Relaxed structures from a DFT study of an adatom of Mo on free-standing monolayer h-BN

They can include metastable forms and reference structures, such as a clean host or a free molecule. Learned potentials proposed many of the starting structures, and made any amorphous part.

A slab (B81MoN81, charge -2, net moment 2 μB), relaxed in r2SCAN+rVV10:
163
Lattice="22.4948 0 0 -11.2474 19.4811 0 0 0 16" pbc="T T F"
N 19.979 1.451 7.023
N 9.996 18.74 7.027
B 7.499 -0.001 7.12
B 9.998 -0.001 7.124
B 12.497 -0.001 7.134
N 0.006 1.447 7.063
N 2.505 1.44 7.145
N 5.002 1.441 7.137
N 7.5 1.442 7.129
N 9.997 1.442 7.126
N 12.495 1.442 7.13
N 14.992 1.442 7.14
N 17.488 1.441 7.141
B 1.252 2.166 7.147
B 3.745 2.16 7.148
B 6.247 2.162 7.137
B 8.747 2.163 7.129
B 11.248 2.163 7.126
B 13.748 2.163 7.128
B 16.25 2.161 7.128
B 18.746 2.164 7.081
N -1.252 3.641 7.096
N 1.25 3.614 7.137
N 6.249 3.607 7.141
N 8.748 3.607 7.129
N 11.247 3.607 7.119
N 13.745 3.607 7.112
N 16.244 3.609 7.095
N 18.742 3.617 7.064
B -2.497 4.338 7.074
B -0.007 4.337 7.113
B 2.494 4.328 7.143
B 4.995 4.327 7.145
B 7.496 4.328 7.134
B 9.997 4.328 7.121
B 12.498 4.328 7.11
B 15 4.327 7.096
B 17.5 4.329 7.075
N -2.502 5.787 7.064
N 0.001 5.786 7.097
N 2.5 5.776 7.131
N 4.999 5.773 7.139
N 7.498 5.772 7.13
N 9.997 5.772 7.114
N 12.496 5.772 7.097
N 14.996 5.773 7.08
N 17.494 5.778 7.065
B -3.749 6.498 7.061
B -1.251 6.499 7.08
B 1.248 6.497 7.112
B 3.747 6.493 7.133
B 6.246 6.493 7.132
B 8.747 6.493 7.119
B 11.248 6.493 7.102
B 13.748 6.493 7.084
B 16.248 6.494 7.069
N -3.75 7.944 7.059
N -1.25 7.946 7.077
N 1.25 7.943 7.105
N 3.749 7.938 7.125
N 6.248 7.937 7.127
N 8.748 7.936 7.114
N 11.247 7.936 7.094
N 13.746 7.937 7.075
N 16.245 7.939 7.062
B -4.999 8.66 7.059
B -2.5 8.662 7.067
B 0 8.661 7.091
B 2.499 8.66 7.115
B 4.998 8.658 7.126
B 7.497 8.658 7.12
B 9.997 8.659 7.102
B 12.497 8.658 7.081
B 14.997 8.658 7.065
N -4.999 10.104 7.058
N -2.499 10.106 7.068
N 0 10.105 7.09
N 2.499 10.103 7.113
N 4.998 10.101 7.124
N 7.498 10.101 7.118
N 9.997 10.101 7.098
N 12.497 10.101 7.076
N 14.997 10.101 7.061
B -6.248 10.823 7.059
B -3.749 10.824 7.063
B -1.25 10.825 7.081
B 1.25 10.824 7.104
B 3.749 10.823 7.121
B 6.248 10.823 7.124
B 8.748 10.824 7.11
B 11.247 10.824 7.086
B 13.747 10.823 7.067
N -6.246 12.265 7.06
N -3.748 12.267 7.067
N -1.249 12.267 7.085
N 1.249 12.267 7.107
N 3.747 12.265 7.125
N 6.247 12.264 7.129
N 8.747 12.264 7.112
N 11.248 12.264 7.083
N 13.749 12.264 7.065
B -7.496 12.986 7.062
B -4.997 12.987 7.065
B -2.499 12.988 7.079
B 0 12.988 7.1
B 2.499 12.987 7.121
B 4.998 12.987 7.133
B 7.497 12.989 7.128
B 9.998 12.991 7.098
B 12.498 12.988 7.073
N -7.492 14.425 7.064
N -4.995 14.428 7.072
N -2.498 14.43 7.087
N -0.001 14.43 7.107
N 2.496 14.429 7.129
N 4.994 14.427 7.142
N 7.495 14.427 7.14
N 9.998 14.428 7.098
N 12.501 14.426 7.072
B -8.744 15.149 7.069
B -6.246 15.15 7.073
B -3.747 15.151 7.084
B -1.249 15.152 7.101
B 1.249 15.151 7.122
B 3.747 15.151 7.142
B 8.746 15.157 7.13
B 11.249 15.155 7.082
N -8.736 16.585 7.073
N -6.241 16.59 7.084
N -3.745 16.593 7.095
N -1.249 16.594 7.11
N 1.247 16.593 7.129
N 8.742 16.588 7.142
N 11.254 16.587 7.073
B -9.989 17.314 7.085
B -7.494 17.313 7.089
B -4.996 17.315 7.097
B -2.498 17.316 7.107
B 0 17.316 7.123
B 2.498 17.315 7.143
B 9.997 17.317 7.085
N -9.969 18.741 7.11
N -7.486 18.754 7.106
N -4.993 18.757 7.111
N -2.498 18.758 7.117
N -0.001 18.758 7.127
N 2.494 18.757 7.143
B -8.745 19.47 7.124
B -6.246 19.478 7.12
B -1.26 2.182 7.162
N 3.75 3.608 7.15
B 6.246 15.152 7.15
N 3.743 16.591 7.152
N 6.239 16.588 7.166
B 4.996 17.315 7.166
B 7.492 17.321 7.184
N 7.477 18.747 7.232
N 4.989 18.755 7.166
B -11.238 19.463 7.183
B 3.748 19.479 7.15
B 6.249 19.473 7.183
B 19.997 0.001 7.289
Mo 21.428 0.838 8.977

A slab (B81MoN81, charge +1, net moment 5 μB), relaxed in HSE06:
163
Lattice="22.4557 0 0 -11.2278 19.4472 0 0 0 16" pbc="T T F"
B 7.497 0.006 6.741
B 9.988 0.004 6.695
B 12.48 0.004 6.678
B 14.972 0.004 6.69
B 17.463 0.006 6.733
N 7.491 1.444 6.733
N 9.986 1.444 6.689
N 12.48 1.444 6.673
N 14.975 1.444 6.684
N 17.469 1.444 6.725
B 8.742 2.166 6.702
B 11.234 2.165 6.675
B 13.726 2.165 6.673
B 16.218 2.166 6.696
B 18.709 2.169 6.745
N 6.244 3.605 6.733
N 8.739 3.605 6.692
N 11.233 3.604 6.67
N 13.727 3.604 6.667
N 16.222 3.605 6.685
N 18.716 3.605 6.724
B -2.497 4.329 6.733
B 5.001 4.329 6.741
B 7.495 4.327 6.702
B 9.987 4.326 6.675
B 12.48 4.325 6.664
B 14.973 4.326 6.671
B 17.465 4.327 6.695
N -2.491 5.765 6.71
N 0.004 5.763 6.735
N 2.5 5.763 6.738
N 4.996 5.765 6.717
N 7.491 5.765 6.689
N 9.986 5.765 6.669
N 12.48 5.765 6.662
N 14.975 5.765 6.666
N 17.469 5.765 6.682
B -3.741 6.487 6.689
B -1.245 6.487 6.712
B 1.252 6.487 6.725
B 3.75 6.487 6.716
B 6.245 6.487 6.695
B 8.74 6.486 6.675
B 11.233 6.485 6.664
B 13.727 6.485 6.662
B 16.221 6.486 6.67
N -3.739 7.925 6.68
N -1.243 7.925 6.694
N 1.252 7.924 6.703
N 3.748 7.925 6.698
N 6.243 7.925 6.685
N 8.738 7.925 6.672
N 11.233 7.925 6.666
N 13.727 7.925 6.665
N 16.222 7.925 6.669
B -4.987 8.645 6.674
B -2.491 8.646 6.683
B 0.004 8.647 6.693
B 2.5 8.647 6.695
B 4.996 8.646 6.687
B 7.491 8.645 6.678
B 9.986 8.644 6.672
B 12.48 8.643 6.67
B 14.975 8.644 6.67
N -4.986 10.086 6.679
N -2.491 10.086 6.681
N 0.005 10.086 6.685
N 2.5 10.086 6.686
N 4.995 10.086 6.684
N 7.491 10.086 6.682
N 9.985 10.086 6.683
N 12.48 10.085 6.684
N 14.975 10.085 6.681
B -6.233 10.803 6.688
B -3.738 10.805 6.683
B -1.243 10.807 6.682
B 1.252 10.807 6.684
B 3.748 10.807 6.685
B 6.243 10.805 6.685
B 8.737 10.803 6.689
B 11.232 10.801 6.694
B 13.728 10.801 6.693
N -6.234 12.246 6.709
N -3.739 12.247 6.694
N -1.244 12.247 6.685
N 1.252 12.247 6.683
N 3.748 12.247 6.686
N 6.243 12.247 6.695
N 8.738 12.246 6.709
N 11.233 12.246 6.723
N 13.727 12.245 6.723
B -7.479 12.96 6.732
B -4.985 12.964 6.711
B -2.49 12.967 6.693
B 0.005 12.967 6.684
B 2.5 12.967 6.685
B 4.994 12.967 6.693
B 7.489 12.964 6.711
B 9.984 12.96 6.732
B 12.48 12.957 6.744
N -4.987 14.408 6.734
N -2.492 14.409 6.703
N 0.004 14.409 6.686
N 2.5 14.409 6.687
N 4.996 14.409 6.702
N 7.492 14.409 6.733
B -3.736 15.127 6.724
B -1.242 15.128 6.695
B 1.252 15.129 6.685
B 3.746 15.128 6.694
B 6.24 15.127 6.722
N -3.739 16.57 6.738
N -1.243 16.57 6.698
N 1.252 16.57 6.684
N 3.748 16.57 6.695
N 6.244 16.57 6.733
B -2.487 17.29 6.716
B 0.006 17.29 6.688
B 2.499 17.29 6.686
B 4.992 17.29 6.711
N -2.49 18.731 6.717
N 0.005 18.73 6.685
N 2.5 18.73 6.683
N 4.995 18.731 6.71
B 5.01 0.009 6.822
B 19.95 0.009 6.813
N 4.997 1.445 6.807
N 19.963 1.445 6.797
B -1.256 2.174 6.813
B 3.76 2.174 6.822
B 6.251 2.169 6.755
N -1.245 3.605 6.773
N 1.252 3.603 6.806
N 3.749 3.605 6.781
B 0.001 4.33 6.77
B 2.503 4.33 6.774
N -7.481 14.406 6.772
N 9.986 14.406 6.771
N 12.48 14.405 6.796
B -8.725 15.112 6.812
B -6.23 15.122 6.769
B 8.734 15.122 6.767
B 11.23 15.112 6.812
N -6.234 16.569 6.805
N 8.739 16.569 6.801
B -4.979 17.289 6.773
B 7.483 17.289 6.768
N -4.984 18.731 6.78
N 7.489 18.731 6.773
B 2.532 0.021 6.947
B 22.428 0.022 6.941
N 0.002 1.446 6.885
N 2.502 1.446 6.892
B 1.252 2.176 6.86
N -8.727 16.565 6.884
N 11.232 16.566 6.886
B -7.469 17.283 6.859
B 9.974 17.283 6.856
B 12.481 17.252 6.941
N -7.477 18.73 6.892
N 9.982 18.731 6.887
N -9.976 18.729 7.123
Mo -9.993 18.717 9.338

A slab (B81MoN81, net moment 6 μB), relaxed in HSE06:
163
Lattice="22.4557 0 0 -11.2278 19.4472 0 0 0 16" pbc="T T F"
N 0.009 1.437 0.038
N 2.504 1.437 0.043
N 4.999 1.437 0.045
N 7.494 1.437 0.043
N 9.989 1.437 0.039
N 12.484 1.437 0.035
N 14.979 1.437 0.032
N 17.474 1.437 0.033
N 19.969 1.437 0.034
B -1.239 2.158 0.038
B 1.256 2.157 0.044
B 3.751 2.157 0.047
B 6.246 2.157 0.047
B 8.741 2.157 0.043
B 11.236 2.157 0.037
B 13.731 2.157 0.033
B 16.226 2.157 0.032
B 18.721 2.158 0.034
N -1.239 3.598 0.042
N 1.256 3.598 0.05
N 8.741 3.598 0.047
N 11.236 3.598 0.039
N 13.731 3.598 0.033
N 16.226 3.598 0.032
N 18.722 3.598 0.035
B -2.487 4.318 0.04
B 0.009 4.318 0.048
B 9.989 4.318 0.045
B 12.484 4.318 0.037
B 14.979 4.318 0.032
B 17.474 4.318 0.034
N -2.487 5.759 0.042
N 9.989 5.758 0.049
N 12.484 5.758 0.039
N 14.979 5.759 0.033
N 17.474 5.759 0.035
B -3.734 6.479 0.039
B -1.239 6.479 0.049
B 11.236 6.479 0.045
B 13.731 6.479 0.037
B 16.226 6.479 0.034
N -3.734 7.919 0.04
N 11.236 7.919 0.048
N 13.731 7.919 0.038
N 16.227 7.919 0.036
B -4.982 8.64 0.038
B -2.487 8.64 0.046
B 12.484 8.64 0.043
B 14.979 8.64 0.037
N -4.982 10.08 0.038
N -2.487 10.08 0.045
N 12.484 10.08 0.043
N 14.979 10.08 0.037
B -6.229 10.8 0.036
B -3.734 10.8 0.04
B 11.236 10.8 0.048
B 13.731 10.8 0.039
N -6.229 12.241 0.035
N -3.734 12.241 0.039
N -1.239 12.241 0.048
N 11.236 12.241 0.046
N 13.731 12.241 0.037
B -7.477 12.961 0.035
B -4.982 12.961 0.036
B -2.487 12.961 0.042
B 9.989 12.961 0.049
B 12.484 12.961 0.04
N -7.477 14.402 0.034
N -4.982 14.402 0.035
N -2.487 14.402 0.04
N 0.009 14.402 0.047
N 9.989 14.402 0.044
N 12.484 14.402 0.037
B -8.724 15.122 0.034
B -6.229 15.122 0.034
B -3.734 15.122 0.036
B -1.239 15.122 0.042
B 1.256 15.122 0.048
B 8.741 15.122 0.045
B 11.236 15.122 0.038
N -8.724 16.562 0.033
N -6.229 16.562 0.034
N -3.734 16.562 0.036
N -1.239 16.562 0.039
N 1.256 16.562 0.043
N 3.751 16.562 0.045
N 6.246 16.562 0.043
N 8.741 16.562 0.039
N 11.236 16.562 0.034
B -9.972 17.283 0.034
B -7.477 17.283 0.034
B -4.982 17.283 0.035
B -2.487 17.283 0.037
B 0.009 17.283 0.04
B 2.504 17.283 0.041
B 4.999 17.283 0.041
B 7.494 17.282 0.039
B 9.989 17.282 0.035
N -9.972 18.723 0.034
N -7.477 18.723 0.036
N -4.982 18.723 0.037
N -2.487 18.723 0.038
N 0.009 18.723 0.038
N 2.504 18.723 0.037
N 4.999 18.723 0.036
N 7.493 18.723 0.035
N 9.989 18.723 0.033
B -11.219 19.444 0.035
B -8.724 19.444 0.038
B -6.229 19.444 0.039
B -3.734 19.444 0.039
B -1.239 19.444 0.038
B 1.256 19.444 0.036
B 3.751 19.444 0.035
B 6.246 19.444 0.034
B 8.741 19.444 0.035
N 3.751 3.598 0.054
N 6.246 3.598 0.053
B 2.504 4.318 0.056
B 4.999 4.318 0.058
B 7.494 4.318 0.054
N 0.009 5.759 0.053
N 2.504 5.759 0.061
N 4.999 5.758 0.064
N 7.494 5.758 0.06
B 1.256 6.479 0.059
B 3.751 6.479 0.066
B 6.246 6.479 0.065
B 8.741 6.479 0.057
N -1.239 7.919 0.051
N 1.256 7.919 0.062
N 3.751 7.919 0.069
N 6.246 7.919 0.069
N 8.741 7.919 0.06
B 0.008 8.64 0.057
B 2.504 8.64 0.067
B 4.999 8.64 0.071
B 7.494 8.64 0.066
B 9.989 8.64 0.055
N 0.008 10.08 0.057
N 2.504 10.08 0.067
N 4.999 10.08 0.071
N 7.494 10.08 0.066
N 9.989 10.08 0.055
B -1.239 10.8 0.05
B 1.256 10.8 0.061
B 3.751 10.8 0.068
B 6.246 10.8 0.068
B 8.741 10.8 0.06
N 1.256 12.241 0.058
N 3.751 12.241 0.064
N 6.246 12.241 0.064
N 8.741 12.241 0.057
B 0.009 12.961 0.051
B 2.504 12.961 0.059
B 4.999 12.961 0.062
B 7.494 12.961 0.058
N 2.504 14.402 0.053
N 4.999 14.402 0.055
N 7.494 14.402 0.052
B 3.751 15.122 0.051
B 6.246 15.122 0.05
Mo 8.614 19.31 3.869

A slab (B81MoN81, net moment 6 μB), relaxed in HSE06:
163
Lattice="22.4557 0 0 -11.2278 19.4472 0 0 0 16" pbc="T T F"
B 0.005 0.004 6.04
B 2.501 0.004 6.04
B 4.996 0.003 6.043
B 7.491 0.003 6.045
B 9.986 0.003 6.046
B 12.481 0.003 6.045
B 14.976 0.003 6.045
B 17.471 0.003 6.043
B 19.966 0.003 6.042
N 0.005 1.444 6.04
N 2.501 1.444 6.041
N 4.996 1.444 6.043
N 7.491 1.444 6.045
N 9.986 1.444 6.046
N 12.481 1.444 6.046
N 14.976 1.444 6.045
N 17.471 1.444 6.044
N 19.966 1.444 6.042
B -1.242 2.164 6.042
B 1.253 2.164 6.041
B 3.748 2.164 6.042
B 6.243 2.164 6.044
B 8.738 2.164 6.045
B 11.233 2.164 6.046
B 13.728 2.164 6.045
B 16.223 2.164 6.045
B 18.718 2.164 6.043
N -1.242 3.605 6.043
N 1.253 3.605 6.043
N 3.748 3.605 6.043
N 6.243 3.605 6.045
N 8.738 3.605 6.046
N 11.233 3.605 6.046
N 13.728 3.605 6.046
N 16.223 3.605 6.045
N 18.719 3.605 6.044
B -2.49 4.325 6.044
B 0.005 4.325 6.043
B 2.501 4.325 6.044
B 4.996 4.325 6.045
B 7.491 4.325 6.045
B 9.986 4.325 6.046
B 12.481 4.325 6.046
B 14.976 4.325 6.045
B 17.471 4.325 6.045
N -2.49 5.765 6.045
N 0.005 5.765 6.044
N 2.501 5.765 6.044
N 4.996 5.765 6.045
N 7.491 5.765 6.046
N 9.986 5.765 6.046
N 12.481 5.765 6.046
N 14.976 5.765 6.046
N 17.471 5.765 6.045
B -3.737 6.486 6.045
B -1.242 6.486 6.045
B 1.253 6.486 6.045
B 3.748 6.486 6.045
B 6.243 6.486 6.046
B 8.738 6.486 6.046
B 11.233 6.486 6.046
B 13.728 6.486 6.046
B 16.223 6.486 6.046
N -3.737 7.926 6.046
N -1.242 7.926 6.046
N 1.253 7.926 6.045
N 3.748 7.926 6.046
N 6.243 7.926 6.046
N 8.738 7.926 6.046
N 11.233 7.926 6.046
N 13.728 7.926 6.046
N 16.223 7.926 6.046
B -4.985 8.646 6.046
B -2.49 8.646 6.046
B 0.005 8.646 6.046
B 2.501 8.646 6.046
B 4.996 8.646 6.046
B 7.491 8.646 6.046
B 9.986 8.646 6.046
B 12.481 8.646 6.046
B 14.976 8.646 6.046
N -4.985 10.087 6.046
N -2.49 10.087 6.046
N 0.005 10.087 6.046
N 2.501 10.087 6.046
N 4.996 10.087 6.046
N 7.491 10.087 6.045
N 9.986 10.087 6.045
N 12.481 10.087 6.045
N 14.976 10.087 6.045
B -6.232 10.807 6.045
B -3.737 10.807 6.046
B -1.242 10.807 6.046
B 1.253 10.807 6.046
B 3.748 10.807 6.046
B 6.243 10.807 6.045
B 8.738 10.807 6.045
B 11.233 10.807 6.045
B 13.728 10.807 6.045
N -6.232 12.248 6.045
N -3.737 12.248 6.046
N -1.242 12.248 6.046
N 1.253 12.248 6.046
N 3.748 12.248 6.045
N 6.243 12.248 6.045
N 8.738 12.248 6.044
N 11.233 12.248 6.044
N 13.728 12.248 6.044
B -7.48 12.968 6.044
B -4.985 12.968 6.045
B -2.49 12.968 6.046
B 0.005 12.968 6.046
B 2.501 12.968 6.046
B 4.996 12.968 6.045
B 7.491 12.968 6.044
B 9.986 12.968 6.044
B 12.481 12.968 6.044
N -7.48 14.409 6.043
N -4.985 14.409 6.045
N -2.49 14.409 6.046
N 0.005 14.409 6.046
N 2.501 14.409 6.045
N 4.996 14.409 6.045
N 7.491 14.409 6.043
N 9.986 14.409 6.042
N 12.481 14.409 6.042
B -8.727 15.129 6.042
B -6.232 15.129 6.044
B -3.737 15.129 6.045
B -1.242 15.129 6.046
B 1.253 15.129 6.046
B 3.748 15.129 6.045
B 6.243 15.129 6.044
B 8.738 15.129 6.043
B 11.233 15.128 6.042
N -8.727 16.569 6.041
N -6.232 16.569 6.043
N -3.737 16.569 6.045
N -1.242 16.569 6.046
N 1.253 16.569 6.045
N 3.748 16.569 6.045
N 6.243 16.569 6.043
N 8.738 16.569 6.042
N 11.233 16.569 6.04
B -9.975 17.289 6.04
B -7.48 17.29 6.042
B -4.985 17.29 6.044
B -2.49 17.29 6.045
B 0.005 17.29 6.046
B 2.501 17.29 6.045
B 4.996 17.29 6.044
B 7.491 17.29 6.043
B 9.985 17.29 6.041
N -9.975 18.73 6.039
N -7.48 18.73 6.041
N -4.985 18.73 6.044
N -2.49 18.73 6.045
N 0.006 18.73 6.046
N 2.501 18.73 6.045
N 4.996 18.73 6.044
N 7.491 18.73 6.042
N 9.986 18.73 6.04
Mo 11.71 18.21 9.961

A slab (B81MoN81, charge -1, net moment 5 μB), relaxed in HSE06:
163
Lattice="22.4557 0 0 -11.2278 19.4472 0 0 0 16" pbc="T T F"
B 0.002 0.001 5.938
B 7.48 0 5.949
B 9.977 0 5.929
B 12.473 0 5.91
B 14.97 0 5.903
B 17.467 0 5.91
B 19.963 0 5.926
N -0.001 1.442 5.929
N 2.494 1.442 5.93
N 4.989 1.442 5.943
N 7.484 1.441 5.931
N 9.979 1.441 5.905
N 12.474 1.441 5.885
N 14.969 1.441 5.88
N 17.464 1.441 5.891
N 19.96 1.441 5.914
B -1.245 2.16 5.926
B 1.248 2.159 5.943
B 3.739 2.159 5.949
B 6.232 2.16 5.939
B 8.728 2.16 5.912
B 11.225 2.161 5.886
B 13.722 2.161 5.874
B 16.218 2.161 5.878
B 18.715 2.16 5.899
N -1.248 3.602 5.921
N 1.246 3.603 5.943
N 3.741 3.603 5.946
N 6.236 3.602 5.928
N 8.731 3.602 5.894
N 11.226 3.602 5.868
N 13.722 3.602 5.86
N 16.217 3.602 5.865
N 18.712 3.602 5.888
B -2.493 4.321 5.906
B 0.001 4.32 5.94
B 4.986 4.32 5.942
B 7.481 4.321 5.909
B 9.977 4.321 5.877
B 12.473 4.322 5.862
B 14.97 4.322 5.861
B 17.466 4.321 5.874
N -2.496 5.763 5.906
N -0.001 5.763 5.942
N 4.988 5.763 5.94
N 7.483 5.763 5.902
N 9.978 5.763 5.868
N 12.474 5.763 5.857
N 14.969 5.763 5.858
N 17.465 5.763 5.871
B -3.742 6.483 5.891
B -1.247 6.482 5.93
B 6.234 6.482 5.923
B 8.729 6.483 5.884
B 11.225 6.483 5.862
B 13.722 6.484 5.859
B 16.218 6.483 5.865
N -3.743 7.924 5.897
N -1.249 7.924 5.937
N 6.236 7.924 5.924
N 8.731 7.924 5.883
N 11.226 7.924 5.861
N 13.722 7.924 5.859
N 16.217 7.924 5.867
B -4.991 8.645 5.888
B -2.495 8.644 5.924
B 4.988 8.643 5.947
B 7.483 8.644 5.908
B 9.978 8.645 5.875
B 12.474 8.645 5.863
B 14.97 8.645 5.867
N -4.991 10.085 5.9
N -2.496 10.085 5.937
N 7.483 10.085 5.915
N 9.978 10.085 5.882
N 12.474 10.085 5.869
N 14.969 10.085 5.876
B -6.239 10.807 5.897
B -3.744 10.806 5.928
B 6.236 10.805 5.94
B 8.731 10.806 5.905
B 11.226 10.807 5.883
B 13.722 10.808 5.881
N -6.239 12.246 5.916
N -3.744 12.246 5.944
N 6.236 12.246 5.947
N 8.731 12.246 5.917
N 11.226 12.246 5.898
N 13.722 12.246 5.898
B -7.487 12.97 5.918
B -4.992 12.968 5.94
B 7.484 12.967 5.937
B 9.979 12.968 5.915
B 12.474 12.97 5.908
N -7.486 14.407 5.935
N 7.483 14.406 5.942
N 9.979 14.407 5.928
N 12.474 14.407 5.924
B -8.734 15.132 5.938
B 6.237 15.127 5.95
B 8.733 15.129 5.939
B 11.228 15.131 5.933
N -8.734 16.567 5.941
N 3.741 16.567 5.947
N 6.236 16.567 5.941
N 8.731 16.567 5.938
N 11.226 16.567 5.937
B -9.98 17.291 5.944
B 2.494 17.287 5.941
B 4.99 17.287 5.935
B 7.486 17.288 5.936
B 9.982 17.289 5.94
N -9.982 18.728 5.928
N -7.486 18.728 5.939
N -2.496 18.728 5.947
N -0.001 18.728 5.929
N 2.494 18.728 5.916
N 4.989 18.728 5.914
N 7.484 18.728 5.923
N 9.979 18.728 5.932
B 2.493 0.001 5.951
B 4.985 0.001 5.955
B 2.494 4.319 5.954
N 2.494 5.764 5.956
B 1.247 6.481 5.957
B 3.74 6.481 5.954
N 1.246 7.924 5.963
N 3.741 7.924 5.958
B -0.001 8.643 5.958
B 2.494 8.643 5.968
N -0.001 10.085 5.967
N 2.494 10.085 5.974
N 4.989 10.085 5.953
B -1.249 10.805 5.96
B 1.246 10.805 5.977
B 3.741 10.805 5.969
N -1.249 12.246 5.97
N 1.246 12.246 5.98
N 3.741 12.246 5.972
B -2.497 12.967 5.965
B -0.002 12.966 5.979
B 2.494 12.966 5.978
B 4.989 12.966 5.962
N -4.991 14.407 5.955
N -2.496 14.406 5.972
N -0.001 14.406 5.978
N 2.494 14.406 5.973
N 4.989 14.406 5.96
B -6.24 15.13 5.954
B -3.745 15.128 5.968
B -1.25 15.127 5.975
B 1.246 15.127 5.972
B 3.742 15.127 5.962
N -6.239 16.567 5.958
N -3.744 16.567 5.968
N -1.249 16.567 5.966
N 1.246 16.567 5.956
B -7.488 17.291 5.955
B -4.994 17.289 5.966
B -2.499 17.288 5.963
B -0.002 17.287 5.952
N -4.992 18.728 5.956
Mo 2.379 0.109 10.143

A slab (B81MoN81, charge +1, net moment 5 μB), relaxed in rev-vdW-DF2:
163
Lattice="22.5838 0 0 -11.2919 19.5581 0 0 0 16" pbc="T T F"
B 10.037 0.002 6.744
N 7.529 1.45 6.748
N 10.037 1.45 6.732
N 12.545 1.45 6.749
B 8.784 2.175 6.73
B 11.29 2.175 6.73
N 6.275 3.623 6.746
N 8.783 3.622 6.716
N 11.291 3.622 6.717
N 13.8 3.623 6.746
B 7.531 4.348 6.723
B 10.037 4.347 6.709
B 12.544 4.348 6.723
N 5.02 5.795 6.745
N 7.529 5.795 6.715
N 10.037 5.795 6.703
N 12.546 5.795 6.715
N 15.054 5.795 6.744
B 6.276 6.52 6.727
B 8.783 6.519 6.708
B 11.291 6.519 6.707
B 13.799 6.52 6.726
N 3.765 7.968 6.747
N 6.274 7.968 6.728
N 8.783 7.967 6.715
N 11.292 7.967 6.715
N 13.801 7.968 6.728
N 16.31 7.968 6.747
B 5.02 8.692 6.74
B 7.529 8.69 6.727
B 10.037 8.689 6.722
B 12.546 8.69 6.727
B 15.054 8.692 6.739
N 5.019 10.14 6.749
N 7.528 10.14 6.747
N 10.037 10.139 6.746
N 12.546 10.14 6.746
N 15.055 10.14 6.748
N -1.255 12.314 6.749
B 5.027 0.003 6.803
B 7.532 0.002 6.76
B 12.543 0.002 6.761
B 15.047 0.003 6.804
N 5.021 1.45 6.793
N 15.053 1.45 6.794
B 3.774 2.179 6.81
B 6.279 2.176 6.76
B 13.795 2.176 6.761
B 16.3 2.179 6.811
N 1.257 3.624 6.832
N 3.766 3.623 6.79
N 16.308 3.623 6.79
N 18.817 3.624 6.832
B 5.024 4.35 6.758
B 15.05 4.35 6.758
B -2.513 4.353 6.828
B 0.004 4.353 6.828
B 2.517 4.352 6.798
B 17.558 4.352 6.798
N -2.51 5.794 6.799
N 0.001 5.794 6.8
N 2.511 5.796 6.777
N 17.563 5.795 6.777
B -3.767 6.522 6.779
B -1.255 6.522 6.789
B 1.257 6.522 6.779
B 3.768 6.522 6.755
B 16.307 6.522 6.754
N -3.765 7.967 6.763
N -1.255 7.967 6.77
N 1.255 7.967 6.763
B -5.02 8.693 6.752
B -2.51 8.693 6.761
B 0.001 8.693 6.761
B 2.511 8.693 6.753
N -5.019 10.141 6.751
N -2.51 10.141 6.752
N 0 10.141 6.752
N 2.51 10.141 6.751
B -6.274 10.864 6.754
B -3.764 10.865 6.751
B -1.255 10.866 6.75
B 1.255 10.865 6.752
B 3.764 10.864 6.755
B 6.273 10.861 6.758
B 8.782 10.859 6.761
B 11.292 10.859 6.76
B 13.801 10.861 6.757
N -6.274 12.314 6.767
N -3.765 12.314 6.754
N 1.255 12.314 6.755
N 3.765 12.314 6.768
N 6.274 12.313 6.783
N 8.783 12.312 6.794
N 11.292 12.312 6.794
N 13.801 12.313 6.782
B -7.527 13.035 6.784
B -5.018 13.038 6.765
B -2.509 13.039 6.752
B 0 13.039 6.753
B 2.509 13.038 6.766
B 5.018 13.035 6.786
B 7.526 13.029 6.805
B 10.037 13.027 6.814
B 12.548 13.029 6.803
N -7.529 14.487 6.807
N -5.02 14.488 6.776
N -2.51 14.488 6.756
N 0 14.488 6.757
N 2.51 14.488 6.777
N 5.02 14.487 6.809
N 7.528 14.484 6.84
N 12.547 14.484 6.838
B -8.779 15.205 6.835
B -6.271 15.21 6.797
B -3.763 15.212 6.767
B -1.255 15.212 6.755
B 1.254 15.212 6.768
B 3.761 15.21 6.798
B 6.27 15.205 6.838
N -6.274 16.662 6.807
N -3.764 16.661 6.77
N -1.255 16.661 6.756
N 1.255 16.661 6.771
N 3.764 16.662 6.809
B -7.52 17.385 6.835
B -5.015 17.386 6.786
B -2.508 17.386 6.759
B -0.001 17.386 6.759
B 2.505 17.386 6.787
B 5.011 17.385 6.837
N -7.525 18.835 6.837
N -5.017 18.835 6.784
N -2.509 18.835 6.753
N 0 18.835 6.753
N 2.508 18.835 6.785
N 5.016 18.835 6.839
B 2.527 0.007 6.866
B 17.547 0.007 6.868
N 0.003 1.453 6.918
N 2.513 1.451 6.853
N 17.562 1.451 6.855
N 20.071 1.453 6.919
B -1.255 2.187 6.896
B 1.269 2.185 6.863
B 18.805 2.185 6.864
N -1.255 3.621 6.854
N 10.037 14.484 6.859
B 8.779 15.193 6.871
B 11.295 15.193 6.87
N -8.783 16.661 6.861
N 6.274 16.661 6.864
N 8.781 16.656 6.925
N 11.294 16.656 6.924
B -10.025 17.378 6.901
B 7.516 17.378 6.903
N -10.032 18.835 6.921
N 7.523 18.834 6.923
B 0.036 0.021 6.968
B 20.038 0.021 6.969
B 10.037 17.343 6.972
N 10.037 18.834 7.123
Mo 10.041 18.837 9.297
